Relaxed point defects in ZnTeO3 (Pnma)

Each is one defect in a periodic cell, named by the atoms that it adds and removes. Nearby atoms may have rearranged, and its site needn't be the most stable one. Unless it was free, the lattice is the bulk crystal's, which may come from another functional.

Li in place of one Zn atom (LiO48Te16Zn15, charge +1), loosely relaxed in r2SCAN+rVV10:
80
Lattice="0 0 10.6753 -5.9813 -7.5249 5.3376 5.9813 -7.5249 5.3376" pbc="T T T"
O -1.93 -4.338 3.354
O -0.466 -2.028 3.515
O 1.199 -4.342 4.643
Te -0.088 -5.573 5.291
Zn -2.959 -3.782 5.312
Te 0.103 -1.935 5.291
Zn 2.993 -3.836 5.556
O 4.825 -7.916 5.98
O -1.036 -3.37 6.02
O -1.125 -8.144 6.074
O -2.636 -5.684 6.25
O 3.337 -5.672 6.263
O 0.306 -5.628 7.139
O 1.827 -8.007 7.29
O 1.894 -3.24 7.338
Te 3.086 -9.329 7.939
Zn -0.034 -7.532 7.97
Zn 0.005 -3.715 8.045
Te -2.824 -9.634 8.112
O -4.273 -8.026 8.114
Li 5.741 -7.447 8.051
Te 2.866 -5.692 8.122
Te -3.061 -5.633 8.109
Zn 0.2 -11.286 8.209
O -1.932 -11.619 8.578
O -1.835 -6.996 8.725
O -1.906 -4.193 8.72
O 3.945 -7.118 8.787
O -0.365 -9.432 8.904
O -0.286 -1.794 8.894
O -4.627 -7.52 9.471
O 2.647 -9.433 9.79
O 1.062 -4.252 9.937
O 1.149 -11.83 9.981
O -3.094 -9.607 9.964
O 1.087 -7.039 9.968
Zn -2.914 -7.556 10.607
Te -0.092 -5.657 10.582
Te -0.022 -13.237 10.687
Zn 3.019 -7.57 10.674
Zn 2.835 -3.661 10.657
Te 0.099 -9.384 10.771
Te 0.06 -1.739 10.762
O 4.94 -8.076 11.349
O -1.077 -7.988 11.398
O -1.096 -3.19 11.371
O -1.026 -10.795 11.462
O -2.725 -5.654 11.483
O 3.368 -5.612 11.495
O 0.347 -13.153 12.518
O 0.33 -5.637 12.45
O 1.923 -10.778 12.583
O -4.148 -7.961 12.574
O 1.964 -7.984 12.601
O 1.869 -3.29 12.624
Zn 5.877 -7.509 13.135
Zn -0.119 -3.753 13.212
Zn 0.008 -11.284 13.271
Te 3.093 -9.426 13.255
Te -2.95 -9.322 13.256
Zn 0.015 -7.482 13.314
Te -3.134 -5.657 13.345
Te 2.9 -5.6 13.365
O -1.947 -7.065 14
O 4.129 -6.909 14.028
O -1.857 -11.883 14.126
O -0.291 -9.356 14.157
O -3.323 -9.359 15.122
O 2.642 -9.376 15.108
O 1.066 -11.682 15.257
O 1.019 -7.137 15.342
O -4.779 -7.105 15.523
Zn -2.816 -7.468 15.89
Te -0.364 -12.721 16.015
Zn 3.012 -11.249 16.021
Te 0.203 -9.302 15.98
Zn 2.976 -7.475 15.958
O -1.094 -10.952 16.529
O 0.198 -13.017 17.818
O 1.932 -10.768 17.948

Li in place of one Zn atom (LiO48Te16Zn15, charge +3), loosely relaxed in r2SCAN+rVV10:
80
Lattice="0 0 10.6753 -5.9813 -7.5249 5.3376 5.9813 -7.5249 5.3376" pbc="T T T"
Zn 0.013 -3.833 2.727
O -0.68 -1.909 3.401
O -1.797 -4.43 3.52
O 1.03 -4.298 4.548
Te -0.061 -5.755 5.223
Zn -2.948 -3.741 5.221
Zn 2.814 -3.698 5.22
Te -0.025 -1.777 5.278
Zn -2.825 -7.553 5.357
O -1.117 -3.177 6.019
O -0.946 -7.993 6.06
O -2.708 -5.634 6.113
O 3.627 -5.618 6.115
O 4.482 -8.473 6.449
O -4.001 -7.911 7.134
O 0.353 -5.624 7.081
O 1.908 -3.308 7.196
O 2.003 -7.866 7.254
Zn -0.105 -3.76 7.754
Te -2.924 -9.298 7.886
Te 3.39 -8.992 7.947
Zn 0.058 -7.461 8.017
Te -3.137 -5.668 7.98
Te 2.947 -5.604 7.983
O -1.96 -4.235 8.6
O 4.021 -7.11 8.696
O -1.922 -7.009 8.672
O -0.273 -9.378 8.788
O -0.287 -2.051 8.888
O -1.579 -12.114 9.223
O 2.799 -9.308 9.733
O -3.31 -9.375 9.752
O 0.986 -11.553 9.915
O 1.15 -6.875 9.868
O -4.775 -7.065 10.038
O 1.164 -4.101 10.093
Te 0.21 -9.403 10.624
Zn -2.899 -7.5 10.623
Zn 2.988 -7.479 10.616
Te -0.109 -5.59 10.624
Te -0.405 -12.651 10.693
Te 0.315 -2.254 10.669
Zn -2.923 -3.735 10.758
O -1.055 -8.078 11.344
O -1.031 -10.792 11.364
O 4.884 -7.945 11.372
O -0.915 -3.567 11.391
O -2.616 -5.683 11.618
O 3.285 -5.731 11.588
O 0.161 -12.966 12.449
O 1.838 -10.67 12.54
O 0.355 -5.747 12.479
O 1.86 -3.172 12.639
O -4.278 -8.058 12.727
O 1.903 -7.871 12.677
Li 0.067 -14.943 12.9
Zn -0.201 -7.674 13.23
Te 3.155 -9.501 13.286
Te -3.027 -9.37 13.274
Te 2.632 -6.076 13.343
Zn 0.1 -11.257 13.516
Te -3.073 -5.622 13.455
O 3.952 -7.274 14.073
O -2.023 -7.148 14.071
O -1.905 -11.836 14.159
O -0.329 -9.427 14.299
O 2.652 -9.511 15.093
O -3.414 -9.384 15.175
O 1.228 -7.046 15.271
O 1.133 -11.779 15.358
Te 0.005 -13.246 15.953
Zn 3.073 -7.647 15.956
Zn -2.825 -11.39 16.06
Te 0.188 -9.437 16.13
O -1.056 -10.769 16.819
O 0.367 -13.095 17.822
O 2.556 -10.532 17.93
Zn -0.176 -11.313 18.637
Zn -0.068 -14.936 18.865
O 0.295 -14.253 20.731

Li in place of one Zn atom (LiO48Te16Zn15, atomic moments summing to 0.9 μB), loosely relaxed in r2SCAN+rVV10:
80
Lattice="0 0 10.6753 -5.9813 -7.5249 5.3376 5.9813 -7.5249 5.3376" pbc="T T T"
Zn -0.05 -3.761 2.673
Li 0.015 -0.022 2.692
O -1.904 -4.305 3.4
O -0.318 -1.921 3.509
O 1.115 -4.286 4.631
Te -0.085 -5.665 5.273
Zn -2.965 -3.779 5.264
Zn -2.992 -7.56 5.41
Te 0.094 -1.878 5.351
Zn 2.91 -3.775 5.477
O 4.816 -8.001 5.97
O -1.092 -3.24 6.038
O -1.042 -7.914 6.061
O 3.304 -5.659 6.22
O -2.66 -5.624 6.213
O 0.314 -5.602 7.132
O -3.807 -8.165 7.248
O 1.844 -7.969 7.334
O 1.879 -3.216 7.295
Te -2.784 -9.611 7.967
Te 3.088 -9.306 7.951
Zn -0.003 -3.72 7.985
Zn -0.005 -7.468 8.053
Te 2.895 -5.712 8.085
Te -3.069 -5.624 8.075
O -1.879 -11.683 8.616
O 4.009 -7.122 8.737
O -1.937 -4.181 8.683
O -1.842 -6.948 8.766
O -0.419 -9.408 8.854
O -0.324 -1.862 8.893
O -3.234 -9.473 9.798
O 2.659 -9.4 9.807
O 1.086 -4.22 9.949
O 1.076 -11.765 9.953
O -4.807 -7.084 9.988
O 1.059 -7.001 9.975
Zn -2.932 -7.517 10.611
Te -0.094 -5.585 10.611
Te -0.078 -13.182 10.658
Te 0.034 -9.446 10.732
Zn 2.952 -7.537 10.705
Te 0.049 -1.841 10.767
O -1.121 -10.817 11.402
O -1.11 -8.049 11.399
O 4.927 -7.986 11.356
O -1.106 -3.268 11.39
O 3.307 -5.639 11.51
O -2.666 -5.642 11.558
O 0.354 -13.184 12.489
O 0.33 -5.62 12.479
O 1.835 -10.803 12.624
O 1.879 -8.04 12.608
O 1.963 -3.364 12.621
O -4.09 -7.967 12.659
Te 3.045 -9.462 13.262
Te -2.916 -9.356 13.284
Zn 0.014 -7.53 13.318
Zn 5.956 -7.528 13.35
Zn -0.021 -11.335 13.405
Te -3.075 -5.694 13.417
Te 2.902 -5.596 13.366
O -1.886 -7.08 14.037
O 4.094 -6.96 14.028
O -1.898 -11.839 14.076
O -0.337 -9.4 14.24
O -3.336 -9.395 15.136
O 2.633 -9.417 15.121
O 1.036 -11.792 15.341
O 1.096 -7.069 15.303
O -4.875 -7.039 15.352
Te -0.064 -13.282 15.918
Zn -2.972 -11.308 15.895
Zn 3.02 -7.491 15.894
Zn 2.926 -11.264 16.088
Te 0.082 -9.347 16.094
O -1.244 -10.6 16.818
O 0.308 -13.184 17.791
O 1.909 -10.73 17.966
Zn 0.119 -11.338 18.697

Li in place of one Zn atom (LiO48Te16Zn15, charge +2, atomic moments summing to 0.9 μB), loosely relaxed in r2SCAN+rVV10:
80
Lattice="0 0 10.6753 -5.9813 -7.5249 5.3376 5.9813 -7.5249 5.3376" pbc="T T T"
Zn 0.084 -3.787 2.751
O -1.854 -4.292 3.436
O -0.42 -1.894 3.494
O 1.084 -4.294 4.58
Zn 2.873 -3.701 5.244
Te -0.054 -5.712 5.253
Zn -2.915 -3.747 5.288
Te 0.073 -1.797 5.343
O -0.969 -7.971 6.056
O -2.71 -5.65 6.116
O 3.649 -5.617 6.092
O -1.066 -3.212 6.053
O 4.615 -8.387 6.238
O 0.356 -5.646 7.109
O 2.018 -8.009 7.213
O -4.007 -7.927 7.168
O 1.895 -3.281 7.237
Te -2.893 -9.308 7.889
Te 3.25 -9.299 7.903
Zn -0.054 -3.755 7.871
Zn 0.077 -7.474 8.024
Te -3.144 -5.689 7.982
Te 3.024 -5.618 8.003
O -1.973 -4.249 8.612
O 4.074 -7.07 8.677
O -1.916 -7.006 8.688
O -0.252 -9.372 8.809
O -0.391 -1.972 8.925
O -1.497 -12.112 9.189
O 2.733 -9.365 9.749
O -3.28 -9.384 9.762
O 1.029 -11.563 9.95
O 1.125 -6.966 9.873
O -4.776 -7.079 10.046
O 1.151 -4.19 9.994
Zn 3.064 -7.494 10.509
Te 0.217 -9.393 10.649
Zn -2.873 -7.491 10.611
Te -0.048 -5.566 10.588
Te -0.375 -12.667 10.673
Zn -2.998 -3.824 10.685
Te 0.052 -1.995 10.764
O -1.027 -10.805 11.362
O -1.06 -8.086 11.36
O 4.894 -7.964 11.359
O -1.005 -3.476 11.398
O 3.263 -5.749 11.536
O -2.635 -5.685 11.605
O 0.17 -12.989 12.435
O 0.384 -5.69 12.471
O 1.837 -10.668 12.559
O 1.873 -7.861 12.703
O 1.952 -3.224 12.65
O -4.255 -8.018 12.793
Li -0.012 -14.992 13.129
Zn -0.213 -7.628 13.217
Te 3.15 -9.477 13.293
Te -3.017 -9.364 13.299
Te 2.631 -6.066 13.298
Te -3.091 -5.601 13.44
Zn 0.083 -11.256 13.49
O -1.895 -11.788 14.14
O 3.942 -7.266 14.05
O -1.971 -7.056 14.082
O -0.351 -9.404 14.257
O 2.653 -9.517 15.105
O -3.358 -9.359 15.184
O 1.095 -11.814 15.296
O 1.201 -7.027 15.294
Te -0.027 -13.267 15.937
Zn -2.857 -7.558 16.019
Zn 3.029 -7.609 15.963
Zn -2.943 -11.315 16.09
Te 0.137 -9.423 16.098
O -1.077 -10.768 16.798
O 0.356 -13.117 17.794
O 2.132 -10.745 17.903
Zn 0.003 -11.279 18.609
Zn -0.08 -14.919 18.826
O 0.354 -14.258 20.684

Li in place of one Zn atom (LiO120Te40Zn39, charge -1), relaxed in r2SCAN+rVV10:
200
Lattice="5.9813 7.5249 -10.6753 5.9813 -7.5249 -10.6753 -11.9626 7.5249 -5.3376" pbc="T T T"
Te 3.081 5.658 -24.094
Li 0.016 7.526 -24.015
O -0.345 5.617 -23.152
O 2.676 5.64 -22.226
O 7.076 3.274 -22.055
Te 5.894 1.886 -21.417
Zn -2.971 3.771 -21.358
Zn 2.996 3.771 -21.358
Zn -2.969 7.54 -21.378
Te 0.081 5.65 -21.322
O -1.088 4.25 -20.644
O 4.884 4.253 -20.645
O -1.092 7.036 -20.648
O 3.317 1.882 -20.482
O 9.285 1.886 -20.478
O -2.659 9.411 -20.483
O 0.332 1.878 -19.555
O 6.288 1.885 -19.554
O 7.85 -0.482 -19.392
O 1.893 4.247 -19.379
O 1.895 7.031 -19.363
Zn 5.975 0.004 -18.681
Zn -0.012 3.769 -18.703
Zn 5.982 3.764 -18.676
Te -2.918 5.649 -18.75
Te 3.066 5.638 -18.736
Zn -0.004 7.52 -18.695
Te -3.064 1.876 -18.616
Te 2.913 1.885 -18.62
Te 8.882 1.866 -18.61
Te -3.064 9.408 -18.622
O 4.089 0.493 -17.976
O -1.891 3.268 -17.977
O 4.092 3.272 -17.973
O -1.891 8.015 -17.979
O -1.89 10.797 -17.979
O 10.005 0.474 -17.943
O -0.332 5.643 -17.816
O 5.653 5.645 -17.803
O 8.643 -1.878 -16.886
O -3.321 5.646 -16.886
O 2.665 5.639 -16.873
O -4.892 0.489 -16.716
O 1.105 0.49 -16.722
O 7.07 0.493 -16.709
O -4.894 3.275 -16.72
O 1.097 3.271 -16.721
O 7.075 3.277 -16.708
O -4.883 8.015 -16.712
O 1.103 8.013 -16.717
O -4.873 10.791 -16.72
Te -0.077 1.877 -16.084
Te 5.901 1.886 -16.065
Te -0.072 9.408 -16.086
Zn -3.014 -0.016 -15.985
Zn 2.991 0.002 -16.012
Zn -3.009 3.757 -16.01
Zn 2.984 3.759 -16.007
Te 0.067 5.639 -15.954
Zn -2.994 7.526 -16.014
Zn 2.991 7.527 -16.013
Zn -2.998 11.294 -16.006
Te 6.058 -1.876 -15.941
Te -5.914 5.639 -15.943
Te 6.052 5.643 -15.938
Te -5.939 13.219 -15.929
O 4.884 -3.27 -15.304
O -1.09 -0.492 -15.317
O 4.875 -0.49 -15.302
O -1.111 4.25 -15.314
O 4.873 4.253 -15.303
O -1.104 7.033 -15.312
O 4.877 7.038 -15.308
O -2.663 1.878 -15.143
O 3.313 1.882 -15.137
O -2.657 9.405 -15.145
O -5.637 1.906 -14.211
O 0.329 1.879 -14.22
O 6.303 1.886 -14.203
O -5.651 9.415 -14.211
O 0.327 9.407 -14.221
O 1.888 -3.27 -14.052
O -4.027 -0.475 -14.081
O -4.104 4.26 -14.055
O 1.877 7.029 -14.056
O -4.073 11.78 -14.056
O 7.871 -3.268 -14.05
O 1.892 -0.491 -14.049
O 7.868 -0.485 -14.046
O 1.876 4.247 -14.049
O 7.87 4.253 -14.048
O -4.093 7.039 -14.05
Te 3.066 -1.884 -13.405
Te -2.925 5.637 -13.413
Te 3.053 5.64 -13.412
Zn -0.009 7.523 -13.35
Zn 5.992 -3.769 -13.322
Zn 0.005 -0.002 -13.345
Zn 5.984 0.003 -13.332
Te -3.09 1.839 -13.286
Te 2.914 1.886 -13.273
Zn -5.993 3.735 -13.34
Zn -0.025 3.753 -13.345
Zn 5.988 3.772 -13.323
Zn -5.982 7.525 -13.347
Te -3.063 9.406 -13.283
Zn -5.971 11.312 -13.347
O 4.083 8.02 -12.663
O 4.087 -4.245 -12.646
O -1.872 0.484 -12.636
O 4.09 0.493 -12.637
O -1.912 3.253 -12.647
O 4.088 3.278 -12.638
O -1.892 8.008 -12.643
O -7.859 10.788 -12.634
O -1.872 10.778 -12.636
O -0.309 -1.882 -12.471
O 5.649 -1.879 -12.47
O -6.312 5.636 -12.478
O -0.337 5.638 -12.475
O 5.657 5.647 -12.47
O 2.637 5.641 -11.556
O 2.661 -1.881 -11.543
O -3.32 5.638 -11.548
O 1.105 0.491 -11.376
O -4.881 3.261 -11.378
O 1.099 3.273 -11.377
O -4.879 8.01 -11.383
O 1.085 8.018 -11.389
O -4.861 10.787 -11.379
O -4.821 0.472 -11.322
Te -6.029 1.83 -10.759
Te 5.898 -5.649 -10.703
Zn 2.985 -3.77 -10.669
Zn -2.972 -0.012 -10.66
Zn 2.993 0.002 -10.67
Te -0.074 1.882 -10.736
Te 5.911 1.889 -10.735
Zn -2.989 3.746 -10.694
Zn -8.965 3.757 -10.684
Zn 2.986 3.776 -10.657
Zn -8.968 7.526 -10.676
Zn -2.995 7.521 -10.681
Zn 2.966 7.538 -10.692
Te -6.049 9.409 -10.745
Te 0.085 -1.884 -10.608
Te -5.911 5.637 -10.617
Te 0.071 5.643 -10.613
O 4.861 -3.263 -9.971
O -1.09 -0.491 -9.962
O 4.878 -0.487 -9.968
O -7.089 4.26 -9.969
O -1.102 4.251 -9.973
O 4.878 4.261 -9.973
O -7.08 7.036 -9.976
O -1.108 7.033 -9.974
O 4.815 7.053 -10.035
O -2.641 1.884 -9.794
O 3.32 1.885 -9.804
O -8.643 9.406 -9.804
O -5.659 1.877 -8.881
O 0.335 1.888 -8.874
O 1.871 -3.252 -8.715
O 1.89 -0.482 -8.708
O -4.089 4.247 -8.711
O 1.912 4.273 -8.705
O -4.091 7.032 -8.713
Te 3.062 -1.88 -8.069
Te -8.901 5.643 -8.068
Te -2.914 5.64 -8.076
Te 3.089 5.69 -8.068
Zn 0.006 0.004 -8
Zn -5.988 3.753 -8.027
Zn 0.025 3.772 -8.004
Zn -5.984 7.521 -8.016
Te -3.055 1.887 -7.937
Te 2.925 1.886 -7.939
O 4.073 -4.256 -7.296
O -1.88 0.497 -7.294
O 4.093 0.486 -7.302
O -1.878 3.279 -7.301
O -7.869 8.01 -7.306
O -6.305 5.64 -7.146
O -0.33 5.647 -7.129
O 2.657 -1.88 -6.206
O -9.306 5.64 -6.207
O -3.314 5.644 -6.211
O 1.103 0.493 -6.039
O -4.874 3.272 -6.047
O 1.11 3.276 -6.037
Te -0.068 1.887 -5.396
Zn -2.984 3.767 -5.341
Te -5.901 5.641 -5.285
O -7.076 4.249 -4.642
O -2.666 1.888 -4.476
O 0.33 1.883 -3.534
O 1.889 -0.489 -3.373
Zn 0.002 0.004 -2.654
Zn -5.983 3.765 -2.673
Te -3.068 1.889 -2.613
